Relaxed structures from a DFT study of ZnEt2 adsorbed on Ir(111), with a quarter layer of O in fcc hollows (2×2)

They can include metastable forms and reference structures, such as a clean host or a free molecule. Learned potentials proposed many of the starting structures, and made any amorphous part.

A slab (C4H10Ir64O4Zn), relaxed in rev-vdW-DF2 with the first 32 atoms held:
83
Lattice="10.9141 0 0 -5.4571 9.4519 0 0 0 32.208" pbc="T T F"
Ir 0 1.575 5.032
Ir 2.729 1.575 5.032
Ir 5.457 1.575 5.032
Ir 8.186 1.575 5.032
Ir -1.364 3.938 5.032
Ir 1.364 3.938 5.032
Ir 4.092 3.938 5.032
Ir 6.821 3.938 5.032
Ir -2.729 6.302 5.032
Ir 0 6.302 5.032
Ir 2.729 6.302 5.032
Ir 5.457 6.302 5.032
Ir -4.092 8.664 5.032
Ir -1.364 8.664 5.032
Ir 1.364 8.664 5.032
Ir 4.092 8.664 5.032
Ir 1.364 0.788 7.26
Ir 4.092 0.788 7.26
Ir 6.821 0.788 7.26
Ir 9.55 0.788 7.26
Ir 0 3.15 7.26
Ir 2.729 3.15 7.26
Ir 5.457 3.15 7.26
Ir 8.186 3.15 7.26
Ir -1.364 5.514 7.26
Ir 1.364 5.514 7.26
Ir 4.092 5.514 7.26
Ir 6.821 5.514 7.26
Ir -2.729 7.877 7.26
Ir 0 7.877 7.26
Ir 2.729 7.877 7.26
Ir 5.457 7.877 7.26
Ir -1.359 2.363 9.448
Ir 4.093 2.361 9.443
Ir -2.723 4.728 9.442
Ir -0.003 4.724 9.443
Ir 2.734 4.721 9.437
Ir 5.457 4.725 9.441
Ir 1.364 7.092 9.441
Ir -0.001 9.448 9.443
Ir 2.728 9.446 9.447
Ir 1.367 2.356 9.465
Ir 6.825 2.361 9.463
Ir -4.09 7.102 9.462
Ir -1.367 7.094 9.49
Ir 4.1 7.088 9.462
Ir -5.443 9.444 9.462
Ir -2.739 9.442 9.466
Ir -1.367 3.93 11.637
Ir 4.093 3.936 11.63
Ir 1.363 8.668 11.636
Ir 0.051 1.615 11.698
Ir 2.681 1.606 11.691
Ir 5.511 1.609 11.699
Ir 8.123 1.61 11.705
Ir 1.365 3.885 11.699
Ir 6.82 3.881 11.704
Ir -2.704 6.309 11.699
Ir -0.017 6.305 11.704
Ir 2.771 6.323 11.698
Ir 5.402 6.321 11.69
Ir -1.37 8.624 11.727
Ir 4.069 8.599 11.685
Ir -4.115 8.67 11.797
O 4.112 0.841 12.947
O 9.538 0.793 12.922
O 1.408 5.485 12.963
O 6.783 5.49 12.956
Zn -1.25 7.103 13.873
C -4.346 8.578 13.928
H 5.495 8.399 14.092
H -3.824 7.653 14.223
H 1.036 1.232 14.506
H 2.65 0.5 14.676
C 1.572 0.305 14.763
H -1.22 4.438 15.36
H -2.893 5.026 15.419
H 1.355 0.088 15.825
C -1.39 6.588 15.759
C -1.894 5.147 15.866
H -0.387 6.707 16.198
H -2.064 7.301 16.257
H -1.965 4.83 16.921

A slab (C4H10Ir64O4Zn), relaxed in vdW-DF2 with the first 32 atoms held:
83
Lattice="11.2731 0 0 -5.6365 9.7628 0 0 0 33.2672" pbc="T T F"
Ir 0 1.627 5.198
Ir 2.818 1.627 5.198
Ir 5.637 1.627 5.198
Ir 8.455 1.627 5.198
Ir -1.409 4.068 5.198
Ir 1.409 4.068 5.198
Ir 4.227 4.068 5.198
Ir 7.045 4.068 5.198
Ir -2.818 6.509 5.198
Ir 0 6.509 5.198
Ir 2.818 6.509 5.198
Ir 5.637 6.509 5.198
Ir -4.227 8.949 5.198
Ir -1.409 8.949 5.198
Ir 1.409 8.949 5.198
Ir 4.227 8.949 5.198
Ir 1.409 0.814 7.499
Ir 4.227 0.814 7.499
Ir 7.045 0.814 7.499
Ir 9.864 0.814 7.499
Ir 0 3.254 7.499
Ir 2.818 3.254 7.499
Ir 5.637 3.254 7.499
Ir 8.455 3.254 7.499
Ir -1.409 5.695 7.499
Ir 1.409 5.695 7.499
Ir 4.227 5.695 7.499
Ir 7.045 5.695 7.499
Ir -2.818 8.136 7.499
Ir 0 8.136 7.499
Ir 2.818 8.136 7.499
Ir 5.637 8.136 7.499
Ir 4.225 2.437 9.742
Ir -2.811 4.885 9.742
Ir -0.003 4.884 9.745
Ir 2.825 4.876 9.733
Ir 5.637 4.883 9.74
Ir 1.405 7.324 9.742
Ir -0.003 9.755 9.744
Ir -1.403 2.44 9.751
Ir 1.408 2.432 9.765
Ir 7.046 2.44 9.768
Ir -4.223 7.337 9.767
Ir -1.417 7.328 9.79
Ir 4.233 7.325 9.762
Ir -5.62 9.753 9.766
Ir -2.827 9.751 9.773
Ir 2.817 9.757 9.75
Ir -1.411 4.055 12.006
Ir 4.23 4.065 11.999
Ir 1.408 8.954 12.004
Ir 0.097 1.694 12.099
Ir 2.731 1.687 12.088
Ir 5.726 1.686 12.106
Ir 8.341 1.694 12.108
Ir 1.414 3.978 12.104
Ir 7.041 3.969 12.112
Ir -2.761 6.537 12.1
Ir -0.068 6.538 12.125
Ir 2.891 6.543 12.101
Ir 5.536 6.551 12.091
Ir 4.2 8.827 12.084
Ir -1.422 8.854 12.138
Ir -4.252 8.959 12.234
O 9.85 0.816 13.22
O 4.24 0.86 13.265
O 1.449 5.667 13.3
O 7.004 5.675 13.283
Zn -1.242 7.264 14.4
C -4.484 8.88 14.418
H 5.711 8.835 14.578
H -4.067 7.909 14.691
H 1.314 1.21 15.039
H 2.84 0.325 15.147
C 1.759 0.239 15.264
H 7.935 5.587 15.972
H -1.821 4.696 16.084
H 1.553 0.024 16.322
C -1.586 6.864 16.337
C -2.375 5.548 16.487
H -2.131 7.718 16.744
H -0.612 6.814 16.825
H -2.574 5.339 17.544
